Relaxed structures: amorphous Hf60Si32Ti8 oxide

A learned potential made each cell by melting and quenching, and DFT then relaxed it at 0 K.

A cell of the glass, with its volume free (Hf20O68Si11Ti3), relaxed in r2SCAN+rVV10:
102
Lattice="10.9004 0 0 0 10.9004 0 0 0 10.9004" pbc="T T T"
O 7.789 1.049 0.232
O 9.653 7.194 0.226
O 5.362 0.084 0.278
O 10.709 0.575 0.424
O 1.916 2.043 0.658
Si 7.257 2.733 0.71
O 3.528 8.793 0.669
O 8.825 3.418 0.768
Si 2.872 3.35 0.965
O 6.696 6.867 0.993
O 6.342 4.2 1.086
O 1.819 4.558 1.272
O 0.313 8.958 1.282
O 8.746 9.823 1.256
Hf 4.561 7.311 1.638
Ti 7.126 10.769 1.583
Hf 4.133 10.332 1.726
Si 6.747 5.54 1.953
O 5.901 9.233 2.004
O 6.765 1.887 2.092
Hf 0.719 1.036 2.247
O 2.75 6.732 2.22
O 3.768 3.15 2.304
Si 9.963 9.337 2.253
O 2.55 0.261 2.561
O 0.225 2.83 2.559
Hf 9.665 4.165 2.566
Si 1.773 5.524 2.582
O 8.121 5.426 2.707
O 5.36 5.795 2.866
O 0.213 5.631 3.103
O 9.581 8.11 3.177
O 10.326 10.615 3.216
O 7.402 10.748 3.412
O 4.104 8.576 3.522
O 4.86 0.252 3.593
O 8.813 2.998 3.869
Hf 4.324 4.255 3.872
O 2.392 5 4.035
Hf 7.269 1.889 4.17
Hf 6.033 9.367 4.181
O 7.286 7.891 4.346
O 6.211 3.696 4.391
O 1.158 1.039 4.452
Hf 3.152 0.753 4.563
O 1.618 7.752 4.587
Si 8.869 7.864 4.606
Si 3.097 8.299 4.82
O 3.701 2.638 4.993
O 9.478 6.455 5.148
Hf 0.692 6.136 5.319
Hf 10.439 0.321 5.449
O 8.534 0.855 5.485
O 2.957 9.804 5.456
O 9.335 9.074 5.652
O 4.059 7.411 5.797
O 4.464 4.865 5.977
O 6.116 9.949 6.034
O 6.386 1.962 6.127
Hf 6.453 4.079 6.439
O 10.701 4.548 6.445
O 7.21 5.851 6.412
O 2.116 5.884 6.636
O 10.856 1.877 6.681
O 3.483 0.935 6.764
Si 3.679 6.121 6.753
Ti 3.755 2.736 6.87
O 0.435 10.07 6.853
Hf 7.191 0.3 7.006
O 10.738 7.221 7.076
Si 0.472 3.29 7.235
Hf 9.004 5.827 7.215
O 2.124 3.283 7.259
O 8.233 3.742 7.486
Hf 2.299 10.248 7.486
Ti 9.925 8.76 7.553
O 5.095 3.525 7.978
O 2.522 8.446 8.009
O 8.789 10.391 8.027
O 8.478 7.688 8.136
O 4.112 6.134 8.329
O 6.179 0.387 8.709
O 0.171 3.444 8.86
O 1.83 0.468 9.048
O 9.237 5.466 9.244
O 9.594 1.604 9.347
O 4.749 9.088 9.309
Hf 8.831 3.531 9.369
O 6.719 5.834 9.394
O 10.418 9.127 9.596
Hf 5.208 4.652 9.745
Hf 3.309 7.665 9.652
Si 5.837 10.15 9.781
Hf 0.721 1.729 9.931
O 6.894 3.086 9.994
Hf 7.941 7.181 10.077
Hf 9.067 10.712 10.075
O 7.258 9.352 10.178
O 1.436 7.385 10.335
O 3.734 3.536 10.539
O 4.315 6.267 10.849
Si 0.076 8.074 10.792

A cell of the glass, with its volume free (Hf20O66Si11Ti2), relaxed in r2SCAN+rVV10:
99
Lattice="10.834 0 0 0 10.834 0 0 0 10.834" pbc="T T T"
O 5.428 3.706 0.007
O 0.884 8.724 0.023
O 7.994 3.278 0.23
Ti 1.208 4.26 0.166
O 4.194 6.783 0.22
O 10.308 4.605 0.515
Si 6.853 8.597 0.544
O 7.902 7.354 0.628
O 7.909 9.815 0.713
O 10.338 10.55 0.89
O 0.152 2.207 0.967
Hf 6.34 2.293 1.119
O 5.272 0.458 1.308
Si 3.64 0.772 1.342
Hf 3.944 8.275 1.469
Hf 9.381 3.271 1.798
O 8.35 5.169 1.85
O 5.916 8.419 1.805
O 1.92 4.156 1.864
O 2.106 7.456 1.865
O 2.706 10.364 1.934
O 8.261 1.516 2.003
O 9.837 8.355 1.994
Hf 0.888 9.124 2.168
O 3.531 2.125 2.251
Hf 8.757 10.443 2.454
Hf 7.991 6.842 2.909
O 6.27 3.109 2.965
Si 2.737 3.345 2.987
O 10.582 10.59 3.352
O 4.09 7.681 3.505
O 3.681 4.586 3.563
Hf 2.35 6.429 3.613
O 7.866 8.856 3.639
O 9.528 3.55 3.806
O 6.355 6.221 3.817
O 0.775 5.314 4.004
O 1.28 8.264 4.011
O 1.851 2.688 4.188
Hf 5.685 4.439 4.286
O 9.178 6.197 4.295
O 7.818 0.3 4.389
Si 10.162 4.924 4.564
Si 7.295 9.673 4.939
Si 10.749 0.037 4.96
O 5.679 9.677 5.099
O 1.511 0.189 5.166
O 3.798 1.298 5.245
Hf 8.195 2.189 5.298
O 9.99 1.343 5.412
Si 2.24 1.656 5.39
Ti 4.473 7.915 5.357
O 7.374 4.108 5.473
O 2.91 6.851 5.564
O 10.395 9.475 5.681
O 4.781 3.944 6.044
Hf 1.51 8.377 6.014
O 10.082 4.524 6.127
O 3.438 9.26 6.111
O 6.264 1.69 6.215
O 7.884 9.128 6.354
Hf 4.645 0.05 6.519
O 0.193 7.045 6.55
O 5.566 7.412 6.72
O 1.862 2.077 6.899
Si 5.429 2.873 7.027
Hf 8.447 4.817 7.099
O 8.485 2.525 7.209
Hf 9.712 8.319 7.232
O 8.241 6.799 7.405
O 4.458 1.906 7.934
O 0.744 9.164 7.882
O 5.943 10.154 7.928
Hf 6.814 8.261 8.027
O 6.29 3.686 8.246
O 3.393 10.622 8.339
Hf 2.495 1.75 8.747
O 2.961 7.576 8.777
O 8.691 8.988 8.915
O 8.906 4.278 8.958
O 4.182 5.173 8.993
Hf 8.147 2.345 9.167
Hf 2.087 9.28 9.355
Si 5.61 4.631 9.526
O 1.591 3.199 9.619
O 6.718 5.803 9.641
O 9.625 1.242 9.702
Hf 5.09 10.746 9.723
O 1.23 0.461 9.84
Si 3.307 6.337 9.756
O 9.871 6.811 9.887
O 6.598 1.279 9.995
O 6.128 8.792 9.955
O 1.915 5.743 10.319
O 3.593 1.266 10.583
Hf 8.569 5.502 10.591
Hf 9.671 8.566 10.694
O 3.759 9.471 10.657
Si 10.8 0.964 10.763

A cell of the glass, with its volume free (Hf20O66Si10Ti3), relaxed in r2SCAN+rVV10:
99
Lattice="10.7236 0 0 0 10.7236 0 0 0 10.7236" pbc="T T T"
O 7.651 2.666 0.141
O 5.823 6.033 0.091
Hf 3.877 1.988 0.215
Ti 1.768 4.991 0.472
O 0.95 10.358 0.494
Hf 4.025 6.913 0.555
O 7.308 8.153 0.682
O 0.022 5.177 1.052
O 1.941 7.162 1.05
O 4.826 3.207 1.467
O 6.156 10.103 1.539
O 9.222 0.246 1.58
O 3.714 0.785 1.735
Si 10.649 10.277 1.711
O 8.701 4.087 1.818
O 3.259 5.131 1.82
Hf 8.3 2.012 1.949
O 10.631 8.722 2.184
O 4.835 7.535 2.359
Si 1.178 7.713 2.362
Ti 6.525 8.329 2.404
O 1.164 3.309 2.694
Si 4.249 4.087 2.686
O 0.794 0.419 2.864
O 6.715 1.674 2.92
Hf 5.186 0.429 3.036
Hf 10.283 4.55 2.973
O 7.602 7.128 3.18
O 0.647 6.444 3.305
O 2.232 8.608 3.266
Si 0.636 1.969 3.439
O 9.782 2.393 3.432
O 5.401 4.827 3.615
O 3.552 3.166 3.836
O 5.852 9.282 3.889
Hf 4.134 8.222 4.229
O 3.27 6.351 4.346
O 3.6 10.316 4.479
O 9.249 4.997 4.645
O 1.442 1.706 4.834
Hf 1.505 10.143 4.776
Ti 1.685 6.397 4.981
Hf 8.088 6.613 5.014
O 5.568 0.928 5.092
O 9.256 8.229 5.082
Si 5.493 5.19 5.206
O 5.66 6.863 5.255
O 10.34 10.573 5.253
O 1.162 4.67 5.439
O 1.234 8.183 5.537
O 8.06 2.249 5.581
Hf 2.708 3.167 5.63
O 7.694 10.373 5.672
O 6.968 4.868 5.837
Si 9.147 9.669 5.776
Si 6.992 1.11 5.868
O 4.368 4.474 6.172
O 3.992 8.496 6.31
Hf 4.269 0.08 6.544
Hf 8.707 3.819 6.583
O 2.2 10.263 6.682
O 3.519 1.833 6.772
O 7.645 7.497 6.825
O 2.39 6.308 6.959
O 9.431 5.711 7.118
O 6.348 1.37 7.338
Hf 5.748 7.891 7.285
O 10.5 3.207 7.377
Hf 2.071 8.29 7.404
O 9.296 9.489 7.439
Hf 0.678 5.265 7.556
O 2.223 3.8 7.798
O 5.324 9.759 8.036
O 5.025 6.357 8.139
O 0.366 7.293 8.076
Hf 3.976 4.736 8.316
Hf 9.084 7.446 8.3
O 8.037 3.612 8.49
O 0.026 0.377 8.91
Si 9.315 10.23 8.956
Hf 6.692 2.192 9.144
Hf 0.867 2.605 9.081
O 6.919 7.977 9.09
O 2.071 9.168 9.174
O 7.928 0.258 9.316
O 4.959 3.303 9.258
O 2.34 1.105 9.545
O 0.36 4.693 9.455
Si 1.413 10.499 9.705
O 9.509 8.863 9.766
O 2.985 5.737 9.865
O 8.428 6.124 9.901
O 5.394 0.897 10.131
Hf 6.121 9.73 10.19
Si 7.072 6.921 10.372
O 10.25 2.524 10.505
Hf 9.155 4.166 10.517
O 4.549 8.586 10.467
O 2.231 3.308 10.662

A cell of the glass, with its volume free (Hf20O68Si11Ti3), relaxed in r2SCAN+rVV10:
102
Lattice="10.8412 0 0 0 10.8412 0 0 0 10.8412" pbc="T T T"
Si 3.359 3.156 0.005
O 1.653 3.058 0.095
O 5.716 6.896 0.138
O 10.59 8.92 0.067
O 0.174 6.314 0.259
O 2.382 7.951 0.31
O 0.669 0.665 0.395
O 8.486 1.525 0.557
Hf 2.04 9.881 0.613
O 8.001 5.977 0.742
O 8.126 9.636 1.12
Si 0.908 2.049 1.215
Hf 9.633 4.925 1.189
Si 6.592 3.467 1.494
O 3.094 5.943 1.485
O 10.45 2.921 1.568
O 3.786 3.081 1.555
O 3.425 10.784 1.635
O 6.139 1.992 1.987
Hf 6.477 6.655 2.031
Hf 1.361 6.922 1.954
O 8.129 3.712 2.076
O 5.715 4.674 2.115
O 0.993 9.038 2.261
O 10.114 0.243 2.426
Hf 4.316 1.405 2.685
O 1.686 1.851 2.654
Hf 8.878 1.891 2.689
O 10.335 6.071 2.697
Si 7.971 9.429 2.706
O 1.711 4.404 2.925
O 6.715 8.482 3.045
Hf 3.796 4.818 3.067
Si 10.715 9.775 3.201
O 4.945 6.571 3.417
O 9.377 8.786 3.365
O 7.779 0.069 3.465
O 7.639 6.142 3.625
Si 1.158 3.089 3.68
O 1.717 7.147 3.867
O 10.37 2.789 3.969
O 4.048 2.956 4.037
O 5.334 0.605 4.25
O 7.608 2.327 4.405
Si 6.872 0.881 4.629
O 0.538 10.159 4.572
Hf 9.47 6.41 4.663
O 3.183 5.326 5.042
Hf 6.203 6.919 5.006
O 1.626 3.008 5.231
O 0.442 5.247 5.214
Si 1.773 6.203 5.156
O 2.578 0.708 5.395
O 8.871 4.674 5.562
O 7.936 7.429 5.836
Si 1.173 0.058 5.859
Hf 3.563 2.365 5.945
Hf 10.494 3.402 6.032
O 5.853 5.207 5.963
O 7.238 0.36 6.13
O 10.393 7.339 6.137
O 0.026 1.161 6.398
O 5.685 2.4 6.382
Hf 7.236 3.766 6.37
O 4.881 7.667 6.387
O 9.351 9.762 6.393
O 2.256 7.029 6.472
O 8.811 2.572 6.963
O 1.526 9.822 7.001
Hf 3.836 5.635 7.152
O 3.404 3.778 7.292
Hf 9.086 0.533 7.392
Hf 9.147 8.137 7.417
Ti 5.917 0.8 7.507
O 3.991 0.981 7.676
O 0.301 3.972 7.835
O 5.834 9.929 7.907
Ti 5.47 8.172 8.029
Hf 2.14 8.294 8.068
O 7.198 7.649 8.342
O 7.475 4.396 8.353
O 7.205 1.319 8.64
O 1.697 1.822 8.564
O 5.236 6.117 8.625
O 2.603 6.275 8.715
O 0.319 7.909 8.692
O 9.003 9.98 8.942
Si 2.98 0.937 8.954
O 3.975 8.316 9.063
O 9.892 1.584 9.163
Ti 0.387 2.928 9.208
O 9.092 6.922 9.446
O 2.509 10.32 9.506
Hf 8.168 2.8 9.639
Hf 7.141 6.049 9.594
O 3.775 1.748 10.144
Si 10.454 7.499 10.101
O 9.751 3.977 10.175
O 3.837 4.478 10.17
Hf 3.768 6.495 10.344
O 6.716 3.689 10.731
Hf 9.43 10.634 10.771

A cell of the glass, with its volume free (Hf20O66Si11Ti2), relaxed in r2SCAN+rVV10:
99
Lattice="10.914 0 0 0 10.914 0 0 0 10.914" pbc="T T T"
O 2.065 2.329 0.049
Hf 8.595 4.524 0.408
O 6.416 8.889 0.41
O 8.884 10.258 0.403
O 6.457 0.729 0.523
O 4.615 2.886 0.525
O 10.686 4.622 0.576
Hf 8.338 8.233 0.717
O 4.48 6.238 0.886
O 8.354 2.644 1.03
O 0.875 9.848 0.977
Hf 2.738 10.493 1.004
O 10.249 7.615 1.053
O 6.703 4.543 1.212
O 1.963 7.12 1.251
O 4.677 10.293 1.545
Ti 5.167 1.425 1.584
Si 2.069 2.608 1.741
Si 5.813 5.806 1.657
O 2.455 4.153 1.973
O 6.8 7.043 2.031
O 3.085 1.378 2.109
O 0.6 2.488 2.339
O 8.877 4.956 2.381
Hf 3.15 5.956 2.437
Hf 0.674 8.287 2.476
Hf 5.855 8.907 2.473
O 7.934 9.183 2.525
Hf 10.7 4.277 2.833
O 6.064 2.128 2.89
O 2.432 9.614 2.852
O 5.082 5.227 3.022
Hf 7.448 3.552 3.132
O 0.601 6.078 3.188
O 4.237 7.874 3.308
O 10.407 9.605 3.357
Si 8.87 9.674 3.766
O 9.212 3.072 4.005
O 5.878 10.175 3.973
Si 3.117 8.793 4.105
O 8.255 0.159 4.321
O 3.032 5.468 4.426
O 1.807 7.862 4.389
O 6.762 4.319 4.761
O 8.671 8.433 4.819
Si 6.765 0.086 5.048
O 0.217 4.184 4.991
Hf 4.955 5.091 5.091
Hf 1.213 6.012 5.301
O 3.702 9.513 5.401
O 6.132 1.496 5.538
Si 9.972 3.075 5.473
O 10.404 1.599 5.813
O 5.461 6.765 5.954
O 10.6 7.069 6.11
Si 9.491 8.203 6.181
O 7.02 10.167 6.406
O 1.802 10.9 6.414
O 4.373 3.776 6.506
O 9.097 3.708 6.691
Si 3.184 10.201 6.802
O 2.162 5.579 6.943
O 9.887 9.62 6.886
Hf 5.229 2.118 7.18
O 8.281 7.731 7.27
O 4.271 0.329 7.423
Hf 0.185 0.559 7.377
Hf 6.205 6.923 7.715
O 2.989 8.905 7.808
O 6.862 2.903 8.023
Si 8.159 3.843 7.991
O 0.583 2.413 8.143
O 7.743 5.444 8.086
Hf 7.967 9.834 8.051
Hf 3.234 4.935 8.403
O 5.02 5.74 8.613
O 6.176 8.707 8.686
O 9.358 0.286 8.757
O 3.827 2.898 8.851
Ti 8.982 6.785 8.915
O 6.873 0.271 9.132
O 10.482 5.983 9.079
O 1.156 10.781 9.062
Si 2.528 8.382 9.261
O 9.005 3.509 9.414
O 2.721 6.762 9.399
O 9.087 8.568 9.554
O 0.936 8.293 9.707
O 1.761 4.553 9.799
Hf 0.26 3.018 9.9
Hf 5.457 10.121 10.148
Hf 10.694 10.04 10.202
Si 3.634 2.281 10.311
O 3.906 0.684 10.391
O 3.432 9.166 10.391
O 8.115 6.404 10.525
Hf 8.353 1.104 10.586
Hf 0.989 6.311 10.555
O 10.439 1.36 10.715

A cell of the glass, with its volume free (Hf20O66Si10Ti3), relaxed in r2SCAN+rVV10:
99
Lattice="10.5976 0 0 0 10.5976 0 0 0 10.5976" pbc="T T T"
Hf 4.593 8.882 0.105
Hf 1.571 2.98 0.269
O 9.038 4.159 0.415
O 2.083 6.705 0.394
O 10.338 8.129 0.526
O 3.197 4.273 0.602
O 8.37 6.699 0.602
O 7.771 9.998 0.667
Si 4.567 1.578 1.014
O 2.793 9.247 0.967
O 2.936 1.519 1.109
O 5.149 0.098 1.391
O 6.684 4.374 1.556
O 0.566 1.854 1.746
Hf 1.584 0.125 1.766
Si 8.263 4.248 1.816
O 0.821 4.265 1.753
O 5.599 8.173 1.838
Hf 2.394 5.549 2.016
O 4.915 2.649 2.19
Hf 9.414 7.247 2.217
Hf 6.748 9.794 2.381
Si 5.503 4.092 2.64
O 8.663 2.89 2.664
O 4.507 5.393 2.736
O 8.678 5.43 2.862
O 0.61 6.699 3.056
O 0.771 9.291 3.129
O 2.939 7.524 3.172
O 8.385 8.647 3.152
O 7.036 0.939 3.352
Hf 0.612 3.001 3.473
Hf 4.984 7.395 3.545
Si 1.474 7.903 3.729
Si 8.368 1.745 3.8
O 2.164 4.324 3.785
O 1.763 1.041 3.862
O 9.848 1.134 3.995
O 6.208 3.755 4.102
O 6.613 6.572 4.214
O 5.987 9.056 4.193
O 4.274 0.641 4.577
O 9.783 3.99 4.728
Hf 7.842 5.11 4.985
Hf 0.25 10.219 5.055
Hf 5.668 1.898 5.207
Hf 7.71 8.363 5.202
O 7.831 2.095 5.285
O 1.282 8.266 5.307
Ti 2.812 1.31 5.421
O 3.884 2.924 5.495
O 3.214 6.354 5.497
O 8.79 6.741 5.514
O 1.238 2.868 5.662
O 9.098 9.709 5.713
Hf 2.576 4.459 5.811
O 3.747 8.932 6.151
O 6.43 0.337 6.548
O 1.437 0.387 6.45
Ti 10.179 3.622 6.513
O 6.207 5.49 6.487
O 8.273 4.012 6.71
Ti 2.77 7.578 6.72
O 0.775 5.146 6.833
O 6.375 8.249 6.803
O 3.955 0.955 7.179
O 9.918 1.866 7.218
O 5.991 2.729 7.226
Hf 7.85 1.613 7.331
Si 5.948 6.818 7.442
Hf 4.913 9.817 7.493
O 3.206 4.274 7.712
O 4.366 6.927 7.791
Hf 6.798 4.441 8.251
O 0.723 9.328 8.306
Hf 4.116 2.595 8.403
O 1.923 6.787 8.362
Hf 0.655 0.7 8.536
O 9.868 4.351 8.482
Si 0.598 5.545 8.472
O 6.889 6.371 8.682
O 8.385 0.343 8.761
O 2.229 1.947 9.024
O 10.174 6.689 9.017
O 3.462 9.233 8.996
O 7.875 2.871 9.093
O 5.098 4.323 9.222
O 8.402 8.485 9.194
O 6.047 9.665 9.303
O 1.424 4.633 9.536
Hf 3.431 5.623 9.526
Si 9.32 3.351 9.655
Si 7.662 9.828 9.666
O 10.412 2.218 9.875
Hf 1.562 8.524 9.937
O 4.935 1.839 10.073
Si 9.23 7.445 10.056
O 4.561 6.994 10.385
O 0.888 10.494 10.491
